Relaxed structures: amorphous In56Zn34Ge10 oxide

A learned potential made each cell by melting and quenching, and DFT then relaxed it at 0 K.

A cell of the glass, with its volume free (Ge4In24O58Zn14), relaxed in r2SCAN+rVV10:
100
Lattice="10.9214 0 0 0 10.9214 0 0 0 10.9214" pbc="T T T"
O 9.536 6.062 0.145
Zn 3.29 7.791 0.053
O 6.668 5.803 0.225
O 1.409 8.306 0.268
O 7.319 8.83 0.334
In 7.17 10.862 0.26
In 2.03 3.849 0.807
O 5.126 0.717 0.943
In 9.454 2.129 0.929
O 4.45 8.914 0.9
In 0.184 10.161 0.909
Ge 5.168 5.134 0.982
O 4.244 3.595 1.078
In 0.313 6.768 1.201
O 7.56 1.427 1.647
O 2.052 0.143 1.747
In 8.346 5.236 1.691
O 10.076 8.56 1.706
In 6.105 8.04 1.792
O 4.704 6.401 2.145
In 5.759 2.312 2.345
O 6.417 4.319 2.255
O 1.724 5.481 2.254
In 3.906 10.307 2.297
O 10.581 0.834 2.432
O 9.535 3.583 2.461
O 1.784 2.844 2.803
O 10.047 6.151 2.933
O 7.456 6.873 2.885
Ge 1.281 1.145 3.004
O 5.655 9.472 3.312
In 9.198 8.037 3.531
In 3.111 6.52 3.568
O 4.471 1.029 3.658
In 0.248 4.577 3.719
Zn 5.965 5.677 3.767
O 2.875 8.705 3.763
Zn 8.882 2.586 4.048
O 7.01 2.133 4.202
O 8.314 10.012 4.186
In 6.539 0.133 4.306
O 4.038 4.782 4.366
Zn 3.019 3.239 4.495
O 10.794 9.386 4.564
O 1.779 0.763 4.676
O 1.415 6.412 4.923
O 4.848 7.068 4.872
Zn 4.638 8.898 4.955
O 9.965 1.32 5.158
O 9.572 4.1 5.193
Ge 9.633 10.534 5.229
O 1.287 3.645 5.408
Zn 8.358 5.525 5.443
In 1.478 8.464 5.404
O 6.585 4.934 5.485
O 8.913 7.286 5.49
In 3.611 0.66 5.799
Zn 6.365 3.02 5.824
O 4.434 2.627 5.983
Zn 0.745 1.865 6.14
O 5.496 10.597 6.089
In 4.745 5.599 6.339
O 3.139 9.315 6.507
In 0.974 5.402 6.699
O 9.255 10.031 6.884
Zn 9.495 3.254 7.043
O 7.723 2.565 7.099
O 0.532 7.651 7.247
O 2.359 1.527 7.363
In 9.247 7.905 7.388
O 2.93 5.048 7.5
O 5.119 7.346 7.625
O 10.502 1.706 7.903
In 3.812 3.098 7.948
Zn 5.944 0.148 7.993
O 10.45 4.696 7.953
Ge 4.024 8.685 7.963
O 5.593 4.479 8.186
O 7.949 6.946 8.67
In 9.489 0.046 8.802
O 5.233 1.853 8.882
O 2.83 7.798 8.944
O 4.672 9.952 8.895
In 7.088 2.846 9.01
O 7.453 0.507 9.142
In 0.938 8.644 9.122
In 1.183 1.711 9.238
In 6.105 6.261 9.168
Zn 2.687 5.731 9.288
O 9.791 8.829 9.258
O 0.882 10.65 9.714
O 2.838 2.802 9.885
Zn 10.248 4.575 9.89
O 8.515 3.444 10.354
Zn 8.64 7.706 10.429
O 1.234 5.417 10.46
O 4.227 5.993 10.475
Zn 4.245 1.669 10.556
O 9.424 0.229 10.917
O 0.318 2.827 10.879

A cell of the glass, with its volume free (Ge4In24O59Zn15), relaxed in r2SCAN+rVV10:
102
Lattice="10.8759 0 0 0 10.8759 0 0 0 10.8759" pbc="T T T"
O 5.362 7.992 0.043
In 5.743 1.037 0.113
O 5.694 5.243 0.066
In 10.388 3.678 0.42
In 3.51 9.006 0.491
O 8.462 7.374 0.622
In 9.437 0.185 0.813
In 2.042 1.142 1.124
In 6.96 8.898 1.179
O 8.281 4.222 1.457
O 3.014 4.707 1.472
O 10.617 5.406 1.583
In 4.796 6.212 1.641
O 0.464 8.032 1.629
O 0.825 2.77 1.73
O 6.032 2.275 1.816
O 2.817 10.216 1.996
O 0.229 0.222 2.113
O 5.564 10.371 2.053
O 3.288 7.552 2.167
O 8.755 1.642 2.343
In 1.51 6.174 2.339
Ge 7.533 2.925 2.378
Zn 9.594 7.808 2.432
O 8.61 9.57 2.387
O 3.379 2.047 2.52
O 6.067 7.591 2.696
Zn 1.131 9.488 2.772
Ge 3.453 3.73 3.03
O 4.95 4.747 3.138
Zn 9.375 4.918 3.064
In 5.125 1.181 3.417
In 10.825 1.962 3.44
In 4.545 9.032 3.475
Zn 8.243 0.019 3.687
O 9.024 6.682 3.845
O 2.132 4.428 3.927
O 7.459 3.575 4.006
Zn 7.318 7.446 4.192
O 0.941 6.773 4.277
O 10.062 3.747 4.598
O 6.88 0.965 4.678
O 1.059 9.617 4.749
O 4.364 2.796 4.767
O 4.219 10.748 4.793
O 9.564 0.85 4.865
O 1.202 1.59 5.135
In 5.753 4.416 5.062
O 3.521 8.068 5.149
O 6.206 8.891 5.09
Zn 10.363 5.892 5.221
In 2.425 5.894 5.433
O 6.809 6.209 5.593
In 8.49 2.438 5.771
Zn 0.056 0.016 5.921
In 3.153 1.389 5.881
Ge 2.23 9.027 5.899
Zn 0.735 3.161 6.143
O 4.293 5.563 6.096
In 5.28 7.421 6.337
In 6.198 10.698 6.295
O 7.064 3.734 6.742
O 1.068 4.947 6.7
O 9.507 6.298 6.946
O 1.533 7.695 6.879
O 2.562 10.314 7.039
Zn 7.723 5.623 7.193
O 4.825 1.12 7.349
O 7.828 1.054 7.457
O 10.039 2.914 7.514
Zn 10.428 7.923 7.457
O 10.338 9.864 7.531
O 2.196 2.14 7.664
O 6.809 9.282 7.813
In 5.757 2.817 8.084
In 10.636 4.987 8.322
O 4.472 7.421 8.268
O 4.46 4.322 8.674
In 8.43 10.324 8.699
In 3.221 0.659 8.834
O 6.769 6.15 8.794
In 2.282 7.211 8.778
Zn 0.566 2.116 8.87
Zn 8.551 2.533 8.993
O 0.183 6.93 9.172
Zn 5.573 8.913 9.191
Zn 0.628 9.974 9.244
Ge 5.044 5.908 9.323
O 9.102 4.474 9.664
O 6.769 2.452 9.801
O 1.025 3.912 9.755
O 2.151 8.936 9.825
O 1.426 0.695 9.974
O 4.571 10.41 9.972
O 3.35 6.095 10.128
O 9.842 9.593 10.166
O 9.809 1.792 10.305
In 3.045 3.952 10.332
O 3.736 1.994 10.564
In 7.735 5.602 10.709
O 7.449 10.586 10.706
Zn 10.354 7.74 10.795

A cell of the glass, with its volume free (Ge5In24O60Zn14), relaxed in r2SCAN+rVV10:
103
Lattice="10.9929 0 0 0 10.9929 0 0 0 10.9929" pbc="T T T"
O 1.361 9.984 0.098
O 7.621 4.376 0.155
O 9.887 6.873 0.212
O 4.021 3.967 0.337
In 3.118 8.981 0.37
O 5.895 1.548 0.51
O 2.117 1.958 0.53
O 10.43 4.033 0.591
In 5.646 5.253 0.697
O 10.305 1.48 0.766
Zn 10.915 8.575 0.889
Zn 7.121 2.778 1.131
Zn 8.671 5.794 1.211
Zn 1.072 0.517 1.263
In 5.636 10.721 1.349
O 7.709 10.299 1.486
O 1.712 7.856 1.685
In 2.528 3.503 1.815
O 1.694 5.368 1.806
O 4.716 8.907 1.75
Ge 9.955 3.066 1.99
O 6.88 6.45 2.041
O 5.975 3.929 2.324
O 8.442 2.234 2.439
O 9.685 8.537 2.474
O 9.348 4.666 2.945
O 0.736 10.722 2.913
Ge 2.135 6.691 3.025
Ge 8.386 9.598 2.981
O 0.369 2.755 3.09
O 5.921 0.784 3.332
In 5.578 7.649 3.298
Zn 5.209 2.592 3.44
O 3.872 6.297 3.373
Zn 0.266 9.01 3.532
In 7.326 4.874 3.605
O 3.371 3.126 3.671
O 7.015 9.044 3.894
O 9.041 10.872 4.019
O 1.777 8.056 4.284
In 0.012 0.881 4.437
In 7.847 1.554 4.445
O 1.493 5.523 4.432
Zn 3.569 4.892 4.748
O 6.6 3.22 4.828
In 10.881 4.07 4.794
Zn 5.194 10.818 4.772
O 6.72 6.351 4.891
O 4.61 9.013 4.951
O 10.312 8.459 5.241
O 1.903 0.41 5.316
Zn 2.96 2.138 5.345
O 9.687 2.387 5.294
In 2.702 9.482 5.749
In 0.644 6.943 5.884
O 9.844 5.507 5.977
O 4.476 1.056 6.07
Zn 6.175 8.579 6.127
O 1.265 2.956 6.25
O 3.998 3.896 6.313
O 10.337 0.056 6.434
Ge 9.611 9.449 6.503
O 7.47 1.284 6.576
In 7.79 5.969 6.653
In 5.779 2.696 6.801
O 7.896 9.421 6.758
O 2.407 7.781 6.89
Zn 1.348 1.134 7.246
O 6.194 7.149 7.432
In 9.404 1.753 7.458
O 1.163 5.759 7.51
O 6.806 4.327 7.741
O 5.32 9.767 7.667
O 2.149 10.31 7.746
In 2.42 3.987 7.826
O 10.319 8.659 7.936
Zn 10.449 5.113 7.994
In 6.984 10.933 8.207
In 3.943 0.218 8.255
Zn 5.4 5.543 8.357
O 8.822 6.125 8.536
Ge 2.447 7.032 8.511
O 2.796 2.047 8.64
O 9.72 3.45 8.617
O 3.531 5.623 8.566
O 5.497 1.611 8.66
O 0.107 0.988 8.786
In 0.613 9.886 9.141
O 8.342 1.081 9.231
In 5.618 8.252 9.191
Zn 8.068 4.308 9.315
In 8.94 7.936 9.531
O 3.576 8.147 9.49
O 1.282 4.285 9.65
O 1.163 7.394 9.698
O 7.32 9.308 9.708
In 0.281 2.572 10.133
O 5.985 6.403 10.061
In 4.127 2.049 10.437
O 9.938 9.54 10.468
O 4.186 10.732 10.543
In 8.816 0.188 10.975
In 0.684 5.757 10.984

A cell of the glass, with its volume free (Ge4In24O59Zn15), relaxed in r2SCAN+rVV10:
102
Lattice="10.9326 0 0 0 10.9326 0 0 0 10.9326" pbc="T T T"
O 7.774 4.537 0.131
O 8.211 1.799 0.168
Zn 4.113 4.96 0.321
In 8.563 8.569 0.394
O 0.143 1.793 0.476
Zn 1.864 2.812 0.54
O 10.362 4.596 0.686
O 2.23 4.68 0.887
In 5.061 7.88 0.92
In 1.279 9.021 0.874
In 3.847 10.777 1.021
O 5.159 3.644 1.124
O 5.809 0.875 1.316
O 3.076 1.734 1.553
O 0.81 7.186 1.737
O 8.696 10.492 1.692
O 8.784 7.175 1.916
O 3.284 8.852 1.89
In 8.887 5.043 2.023
O 6.549 9.146 1.964
In 10.337 0.752 2.159
Ge 7.017 10.834 2.196
O 5.812 6.538 2.309
Zn 4.708 2.378 2.501
O 1.071 10.508 2.58
Zn 1.806 5.569 2.66
Zn 10.49 7.115 3.228
Zn 2.316 1.196 3.3
O 10.854 5.152 3.278
O 3.963 0.117 3.472
O 7.92 4.079 3.547
Zn 5.123 5.292 3.539
In 7.245 7.595 3.486
O 7.088 0.646 3.81
O 10.047 1.963 3.831
In 2.507 9.343 3.824
Zn 8.111 2.272 4.127
O 4.895 3.426 4.062
O 3.108 5.731 4.051
O 1.739 2.632 4.33
O 9.043 7.231 4.546
O 1.082 7.943 4.606
In 10.906 3.761 4.759
O 6.524 9.065 4.872
O 9.777 10.348 4.854
Zn 5.102 10.592 4.933
O 6.314 6.234 4.99
In 3.204 3.857 5.133
Zn 0.124 0.776 5.372
Zn 7.609 4.83 5.365
O 1.783 10.71 5.448
O 3.739 9.112 5.559
In 10.203 8.498 5.669
In 7.905 10.47 5.762
In 5.262 7.733 6.032
O 1.427 4.761 6.097
In 2.031 6.763 6.083
O 9.376 4.276 6.201
O 8.325 1.664 6.278
O 6.456 3.727 6.516
O 6.054 0.155 6.631
O 0.148 2.344 6.677
O 3.971 6.196 6.731
Ge 2.438 9.962 6.941
Zn 6.365 1.973 7.038
O 10.911 7.109 7.109
O 3.57 3.323 7.24
O 8.866 9.178 7.216
Ge 9.409 2.571 7.341
In 5.15 4.805 7.576
O 2.426 8.294 7.618
In 1.523 3.612 7.846
In 9.623 5.619 7.943
O 5.674 8.417 7.928
O 0.819 10.314 7.862
O 3.575 10.925 7.878
O 7.419 5.985 8.23
Zn 3.746 1.811 8.527
In 7.635 8.123 8.5
O 8.767 3.684 8.582
In 0.012 8.562 8.733
In 5.518 10.355 8.737
O 9.862 1.42 8.815
O 5.635 1.588 9.049
O 0.348 4.806 9.039
O 2.083 2.332 9.43
Zn 3.324 8.07 9.378
O 9.417 7.29 9.533
In 0.782 0.607 9.609
O 5.561 4.567 9.585
O 7.472 9.833 9.796
Zn 8.742 0.282 9.99
Ge 6.963 5.623 9.964
O 1.408 7.738 10.053
In 9.653 3.137 10.405
O 4.597 9.456 10.412
O 3.961 6.685 10.549
O 10.301 9.792 10.534
O 6.835 7.271 10.567
O 2.159 10.517 10.699
In 6.363 2.63 10.785
In 0.803 5.923 10.838

A cell of the glass, with its volume free (Ge4In24O59Zn15), relaxed in r2SCAN+rVV10:
102
Lattice="10.9281 0 0 0 10.9281 0 0 0 10.9281" pbc="T T T"
Zn 1.787 8.115 0.039
O 7.864 1.606 0.324
Zn 8.583 5.094 0.263
Ge 8.545 8.057 0.429
O 4.461 6.086 0.594
O 9.734 6.731 0.64
O 8.914 9.77 0.59
Ge 3.979 10.896 0.708
Zn 10.825 10.391 0.756
In 0.737 4.456 0.897
Zn 7.11 10.571 0.854
O 6.903 7.657 1.033
O 5.476 0.767 1.086
O 4.688 3.319 1.103
O 1.6 6.398 1.062
O 4.083 9.212 1.248
O 1.034 9.018 1.789
O 2.74 0.491 1.879
O 7.695 4.894 1.946
O 10.422 0.795 2.189
Zn 8.619 1.327 2.174
In 3.441 6.052 2.339
In 10.924 7.206 2.452
In 3.249 2.332 2.61
In 5.994 3.858 2.615
O 2.379 4.218 2.59
O 8.86 8.013 2.64
Zn 7.201 6.67 2.747
O 10.724 4.923 2.772
O 7.338 10.644 2.866
In 2.797 9.534 3.036
O 7.488 2.472 3.259
In 8.943 4.025 3.459
O 5.392 5.717 3.483
O 2.793 7.522 3.603
Ge 8.192 9.291 3.642
O 4.838 2.623 3.944
Zn 6.093 0.99 3.988
In 0.029 0.674 4.184
In 1.08 3.973 4.288
O 4.374 10.519 4.33
O 1.917 1.937 4.375
O 10.152 2.632 4.478
O 8.173 5.661 4.492
O 6.974 8.361 4.544
O 10.827 7.241 4.559
O 9.42 10.014 4.654
O 1.564 10.162 4.721
Zn 3.151 6.641 5.238
O 2.651 4.783 5.534
In 6.351 5.902 5.484
Zn 4.033 3.484 5.62
In 5.532 9.358 5.721
O 6.812 0.661 5.824
In 0.708 8.65 5.788
In 2.956 0.422 5.895
O 10.814 4.68 5.894
In 9.569 6.397 5.99
O 4.859 7.224 6.061
Zn 8.563 10.809 6.299
O 10.386 0.638 6.457
In 10.306 2.704 6.643
O 5.773 4.182 6.562
O 4.039 1.92 6.732
O 1.957 7.253 6.729
O 3.93 9.601 7.032
In 6.076 2.172 7.13
O 7.8 6.146 7.106
O 10.176 8.686 7.215
In 1.375 5.154 7.443
O 6.986 9.385 7.372
O 1.828 0.219 7.829
O 8.697 2.937 7.922
O 1.015 3.12 7.886
In 3.72 7.415 7.93
O 10.393 5.916 8.139
Zn 7.222 7.614 8.2
In 10.804 10.418 8.379
Zn 8.802 4.852 8.475
Zn 5.983 4.959 8.516
O 8.731 0.103 8.654
O 2.911 5.61 8.733
Zn 3.265 10.151 8.741
O 6.215 1.041 8.834
Ge 7.083 10.437 8.808
O 5.558 6.855 8.878
Zn 10.342 7.605 9.009
O 4.949 3.405 9.152
In 1.845 1.861 9.298
O 8.478 7.848 9.585
O 3.326 8.456 9.733
In 9.286 2.082 9.816
O 7.41 4.492 9.792
O 0.405 8.996 9.9
O 0.083 0.892 10.039
O 3.445 0.585 10.089
O 6.297 9.665 10.168
In 3.698 4.559 10.355
In 6.007 2.354 10.587
O 2.122 3.283 10.805
O 10.008 3.801 10.815
In 5.182 7.878 10.761

A cell of the glass, with its volume free (Ge4In24O58Zn14), relaxed in r2SCAN+rVV10:
100
Lattice="10.8436 0 0 0 10.8436 0 0 0 10.8436" pbc="T T T"
In 8.903 6.636 0.108
In 3.167 9.573 0.324
O 1.791 4.588 0.398
O 4.658 2.578 0.55
Ge 0.048 9.213 0.743
Zn 6.114 10.462 0.854
O 3.135 7.44 1.001
O 10.518 7.512 1.131
O 1.933 1.987 1.405
In 5.598 4.356 1.556
O 7.669 5.596 1.601
O 1.473 9.925 1.619
In 8.873 3.725 1.686
O 4.365 10.59 1.819
O 9.825 10.142 1.939
In 3.846 1.701 2.31
In 1.817 4.11 2.416
In 0.363 0.986 2.512
O 6.977 3.068 2.464
Ge 3.641 7.096 2.627
O 6.927 10.7 2.592
O 5.169 6.262 2.706
O 10.541 4.754 2.774
Zn 10.491 6.671 2.905
O 9.543 2.176 3.012
O 3.999 3.715 2.955
Zn 7.064 6.476 3.345
O 2.499 5.94 3.357
In 8.379 9.433 3.378
O 8.777 7.415 3.607
O 3.498 8.58 3.586
Zn 1.644 9.214 3.625
O 1.282 2.689 3.821
In 5.13 10.03 3.806
In 7.626 1.692 3.909
O 0.547 7.77 4.269
O 3.892 0.95 4.367
O 6.463 8.528 4.377
O 0.901 10.828 4.354
In 10.362 3.548 4.644
In 4.411 4.714 4.812
O 8.741 0.001 4.892
O 6.361 5.547 5.008
Zn 2.007 1.45 5.121
O 6.194 0.641 5.175
In 1.703 6.334 5.311
O 8.37 3.085 5.434
Zn 9.591 7.404 5.425
O 10.642 5.45 5.624
O 2.577 4.494 5.823
O 5.373 3.213 5.937
O 3.981 6.839 5.93
Ge 4.806 1.538 6.04
In 6.173 7.385 6.147
In 10.464 10.76 6.103
O 0.274 2.281 6.298
Zn 7.433 10.677 6.52
O 3.088 1.608 6.722
In 7.194 4.47 6.721
O 8.304 6.52 6.7
O 9.741 8.838 6.778
Zn 9.336 2.359 7.105
O 1.57 7.455 7.147
O 3.916 9.23 7.315
Ge 3.312 7.621 7.387
O 6.789 9.05 7.414
In 1.997 3.408 7.506
O 1.062 10.46 7.52
O 5.556 0.939 7.586
O 8.839 0.625 7.707
In 10.216 5.669 7.661
O 9.016 4.03 7.936
O 5.98 6.115 7.909
Zn 8.306 7.98 8.142
Zn 2.282 0.675 8.428
In 0.327 8.789 8.41
Zn 4.9 4.766 8.747
O 1.094 5.031 8.673
In 5.302 9.975 8.656
O 3.686 3.348 8.835
O 6.572 3.491 8.755
O 3.621 6.872 8.964
O 9.989 7.146 9.072
O 1.242 2.267 9.214
In 5.279 1.99 9.455
O 3.655 0.289 9.705
Zn 8.213 3.597 9.666
In 8.75 0.503 9.809
O 6.674 0.372 10.027
Zn 0.247 3.712 10.048
In 5.66 7.082 9.975
O 7.567 7.842 10.015
O 10.114 9.848 10.101
In 2.008 6.399 10.25
O 1.465 8.524 10.205
Zn 2.72 2.829 10.544
O 5.126 8.995 10.543
O 9.552 4.696 10.696
O 5.074 5.303 10.68
O 9.095 2.243 10.791
